Relaxed structures: Fd-3m Ge(111) on Fm-3m Li2S(111)

1 cell of Ge(111) on 1 of Li2S(111), with [1-10] along [10-1]; the film is strained by +0.0% and +0.0% in the plane and +0.1% along its normal. The learned potential PET-MAD placed the film on the substrate, for up to three pairs of terminations. DFT then relaxed up to 6 Å on each side of the interface, with the rest of the substrate held and the rest of the film rigid, and the same atoms of each slab alone.

The interface (Ge14HLi12S6), relaxed in r2SCAN+rVV10:
33
Lattice="4.0021 0 0 -2.001 3.4659 0 0 0 56" pbc="T T F"
Li 0.004 0.002 7.029
S 2.005 1.157 7.689
Li 0.004 2.313 8.534
Li 2.002 1.155 10.146
S 0.001 2.311 10.973
Li 0 0 11.773
Li 0 2.311 13.407
S 0 0 14.224
Li 2.001 1.155 15.041
Li 0 0 16.675
S 2.001 1.155 17.492
Li 0 2.311 18.309
Li 2.001 1.155 19.942
S 0 2.312 20.76
Li 0 0.001 21.58
Li 0.002 2.314 23.229
S 0.002 0.003 24.04
Li 2.002 1.159 24.819
Ge 0.052 2.29 26.991
Ge 2.058 1.132 27.805
Ge 2.068 1.125 30.27
Ge -1.932 3.435 31.079
Ge -1.936 3.437 33.54
Ge 0.065 2.282 34.357
Ge 0.065 2.282 36.809
Ge 2.066 1.127 37.626
Ge 2.066 1.127 40.078
Ge -1.936 3.437 40.895
Ge -1.929 3.438 43.344
Ge 0.072 2.283 44.166
Ge 0.073 2.284 46.611
Ge 2.075 1.129 47.389
H 2.076 1.128 48.931

The strained slab of Fd-3m Ge(111) alone (Ge14H), relaxed in r2SCAN+rVV10:
15
Lattice="4.0021 0 0 -2.001 3.4659 0 0 0 35.84" pbc="T T F"
Ge 0.04 2.301 7.03
Ge 2.045 1.144 7.776
Ge 2.063 1.129 10.259
Ge -1.937 3.438 11.064
Ge -1.944 3.442 13.527
Ge 0.056 2.286 14.344
Ge 0.056 2.286 16.796
Ge 2.058 1.131 17.613
Ge 2.058 1.131 20.065
Ge -1.944 3.442 20.883
Ge -1.938 3.442 23.331
Ge 0.064 2.287 24.153
Ge 0.064 2.288 26.598
Ge 2.066 1.133 27.377
H 2.068 1.132 28.919
